Relaxed crystal structures

ScRu3Au (P-3m1), relaxed in r2SCAN:
{"group": "P-3m1", "cell": {"a": 4.952, "c": 7.535}, "sites": [["Sc", "2d", "1/3", "2/3", 0.1728], ["Ru", "1a", 0, 0, 0], ["Ru", "2c", 0, 0, 0.3243], ["Ru", "3f", 0.5, 0, 0.5], ["Au", "2d", "1/3", "2/3", 0.8159]]}

ScRu3Au (Pbcm), relaxed in r2SCAN:
{"group": "Pbcm", "cell": {"a": 14.863, "b": 4.742, "c": 4.416}, "sites": [["Ru", "4d", 0.0451, 0.4153, 0.25], ["Ru", "4d", 0.1332, 0.909, 0.25], ["Ru", "4d", 0.222, 0.4282, 0.25], ["Sc", "4d", 0.328, 0.9774, 0.25], ["Au", "4d", 0.4387, 0.4763, 0.25]]}

ScRu3Au (Cm), relaxed in r2SCAN:
{"group": "Cm", "cell": {"a": 8.859, "b": 3.944, "c": 6.251, "beta": 135.32}, "sites": [["Sc", "2a", 0, 0, 0], ["Au", "2a", 0.2024, 0, 0.7995], ["Ru", "2a", 0.8058, 0, 0.2173], ["Ru", "2a", 0.6045, 0, 0.4128], ["Ru", "2a", 0.4014, 0, 0.5713]]}

ScRu3Au (Pbcm), relaxed in r2SCAN:
{"group": "Pbcm", "cell": {"a": 61.561, "b": 4.696, "c": 4.338}, "sites": [["Ru", "4d", 0.0109, 0.4161, 0.25], ["Ru", "4d", 0.0328, 0.9167, 0.25], ["Ru", "4d", 0.0546, 0.416, 0.25], ["Ru", "4d", 0.0764, 0.9162, 0.25], ["Ru", "4d", 0.0982, 0.4164, 0.25], ["Ru", "4d", 0.1201, 0.9164, 0.25], ["Ru", "4d", 0.1418, 0.416, 0.25], ["Ru", "4d", 0.1637, 0.9164, 0.25], ["Ru", "4d", 0.1857, 0.4161, 0.25], ["Ru", "4d", 0.2075, 0.9147, 0.25], ["Ru", "4d", 0.2288, 0.4114, 0.25], ["Ru", "4d", 0.2507, 0.9333, 0.25], ["Sc", "4d", 0.2766, 0.4808, 0.25], ["Au", "4d", 0.3067, 0.9866, 0.25], ["Sc", "4d", 0.3365, 0.4968, 0.25], ["Au", "4d", 0.3671, 0.9991, 0.25], ["Sc", "4d", 0.3967, 0.4997, 0.25], ["Au", "4d", 0.4261, 0.9995, 0.25], ["Sc", "4d", 0.4569, 0.4999, 0.25], ["Au", "4d", 0.4845, 0.9999, 0.25]]}

ScRu3Au (Pmma), relaxed in r2SCAN:
{"group": "Pmma", "cell": {"a": 4.378, "b": 60.294, "c": 4.7}, "sites": [["Ru", "2e", 0.25, 0, 0.167], ["Ru", "4k", 0.25, 0.0223, 0.6658], ["Ru", "4k", 0.25, 0.0444, 0.1659], ["Ru", "4k", 0.25, 0.0666, 0.6664], ["Ru", "4k", 0.25, 0.089, 0.1662], ["Ru", "4k", 0.25, 0.1111, 0.6658], ["Ru", "4k", 0.25, 0.1332, 0.1662], ["Ru", "4k", 0.25, 0.1557, 0.6662], ["Ru", "4k", 0.25, 0.178, 0.165], ["Ru", "4k", 0.25, 0.1996, 0.6607], ["Ru", "4k", 0.25, 0.2217, 0.1812], ["Sc", "4k", 0.25, 0.2482, 0.7308], ["Au", "4k", 0.25, 0.276, 0.236], ["Au", "4k", 0.25, 0.3069, 0.7422], ["Sc", "4k", 0.25, 0.3351, 0.2482], ["Ru", "4k", 0.25, 0.361, 0.7499], ["Sc", "4k", 0.25, 0.3868, 0.2498], ["Au", "4k", 0.25, 0.4149, 0.7493], ["Au", "4k", 0.25, 0.4459, 0.2501], ["Sc", "4k", 0.25, 0.4742, 0.75], ["Ru", "2f", 0.25, 0.5, 0.2499]]}

ScRu3Au (P21/c), relaxed in r2SCAN:
{"group": "P2_1/c", "cell": {"a": 52.93, "b": 4.743, "c": 4.996, "beta": 89.66}, "sites": [["Ru", "4e", 0.0108, 0.3339, 0.3212], ["Ru", "4e", 0.0324, 0.834, 0.4626], ["Ru", "4e", 0.0539, 0.3338, 0.6044], ["Ru", "4e", 0.0754, 0.8342, 0.7458], ["Ru", "4e", 0.0971, 0.334, 0.8883], ["Ru", "4e", 0.1185, 0.8339, 0.0298], ["Ru", "4e", 0.1402, 0.3349, 0.1693], ["Ru", "4e", 0.1615, 0.8342, 0.3161], ["Ru", "4e", 0.1834, 0.3329, 0.4552], ["Ru", "4e", 0.2046, 0.8366, 0.5988], ["Ru", "4e", 0.2255, 0.3622, 0.7348], ["Sc", "4e", 0.2528, 0.9503, 0.767], ["Au", "4e", 0.284, 0.4679, 0.7601], ["Sc", "4e", 0.3155, 0.9878, 0.758], ["Ru", "4e", 0.3425, 0.4966, 0.758], ["Sc", "4e", 0.3719, -0.0003, 0.7574], ["Au", "4e", 0.3991, 0.4996, 0.7557], ["Au", "4e", 0.4296, -0.0004, 0.754], ["Sc", "4e", 0.4574, 0.4999, 0.7525], ["Au", "4e", 0.485, 0, 0.7509]]}

ScRu3Au (P2/c), relaxed in r2SCAN:
{"group": "P2/c", "cell": {"a": 53.282, "b": 4.734, "c": 4.983, "beta": 90.4}, "sites": [["Ru", "2e", 0, 0.0839, 0.25], ["Ru", "4g", 0.0214, 0.584, 0.3947], ["Ru", "4g", 0.0429, 0.0837, 0.539], ["Ru", "4g", 0.0643, 0.5843, 0.6837], ["Ru", "4g", 0.0859, 0.0841, 0.8285], ["Ru", "4g", 0.1072, 0.5838, 0.9736], ["Ru", "4g", 0.1287, 0.0846, 0.115], ["Ru", "4g", 0.1502, 0.5841, 0.2652], ["Ru", "4g", 0.1715, 0.0833, 0.4047], ["Ru", "4g", 0.1932, 0.5861, 0.5551], ["Ru", "4g", 0.213, 0.1091, 0.6922], ["Sc", "4g", 0.2426, 0.7104, 0.7305], ["Au", "4g", 0.2702, 0.2204, 0.7302], ["Au", "4g", 0.301, 0.7333, 0.7341], ["Sc", "4g", 0.3287, 0.2428, 0.7363], ["Ru", "4g", 0.357, 0.7487, 0.7394], ["Sc", "4g", 0.3852, 0.2497, 0.7418], ["Au", "4g", 0.413, 0.7496, 0.7438], ["Au", "4g", 0.4439, 0.2499, 0.7461], ["Sc", "4g", 0.4717, 0.7499, 0.7481], ["Ru", "2f", 0.5, 0.2499, 0.75]]}

ScRu3Au (Pc), relaxed in r2SCAN:
{"group": "Pc", "cell": {"a": 53.004, "b": 4.741, "c": 4.994, "beta": 89.66}, "sites": [["Ru", "2a", 0.0108, 0.4161, 0.3212], ["Ru", "2a", 0.0323, 0.916, 0.4625], ["Ru", "2a", 0.0539, 0.4162, 0.6042], ["Ru", "2a", 0.0753, 0.9159, 0.7457], ["Ru", "2a", 0.097, 0.4159, 0.8881], ["Ru", "2a", 0.1183, 0.9162, 0.0295], ["Ru", "2a", 0.1401, 0.415, 0.1691], ["Ru", "2a", 0.1613, 0.9158, 0.3158], ["Ru", "2a", 0.1833, 0.4174, 0.4553], ["Ru", "2a", 0.2044, 0.9135, 0.5985], ["Ru", "2a", 0.2253, 0.3877, 0.7345], ["Sc", "2a", 0.2525, 0.8002, 0.7672], ["Au", "2a", 0.2839, 0.2814, 0.7602], ["Sc", "2a", 0.3148, 0.7627, 0.7575], ["Ru", "2a", 0.343, 0.2533, 0.7574], ["Sc", "2a", 0.3709, -0.2498, 0.7565], ["Au", "2a", 0.4018, 0.2502, 0.7546], ["Sc", "2a", 0.4335, -0.2499, 0.753], ["Ru", "2a", 0.4603, 0.25, 0.752], ["Sc", "2a", 0.4898, -0.2497, 0.751], ["Au", "2a", 0.5169, 0.2505, 0.7495], ["Au", "2a", 0.5473, -0.2492, 0.7479], ["Sc", "2a", 0.5751, 0.2512, 0.7463], ["Au", "2a", 0.6027, -0.2472, 0.7449], ["Au", "2a", 0.6326, 0.2549, 0.7433], ["Sc", "2a", 0.6603, 0.7572, 0.742], ["Au", "2a", 0.6879, 0.2669, 0.7408], ["Au", "2a", 0.7184, 0.7796, 0.74], ["Sc", "2a", 0.7457, 0.2901, 0.7358], ["Ru", "2a", 0.7753, 0.8896, 0.7657], ["Ru", "2a", 0.7955, 0.4138, 0.9002], ["Ru", "2a", 0.817, 0.9169, 0.047], ["Ru", "2a", 0.8385, 0.416, 0.1835], ["Ru", "2a", 0.8601, 0.9155, 0.3313], ["Ru", "2a", 0.8817, 0.4162, 0.4699], ["Ru", "2a", 0.9031, 0.9159, 0.6119], ["Ru", "2a", 0.9247, 0.4157, 0.7541], ["Ru", "2a", 0.9462, 0.9162, 0.8957], ["Ru", "2a", 0.9677, 0.416, 0.0373], ["Ru", "2a", 0.9893, 0.916, 0.1787]]}
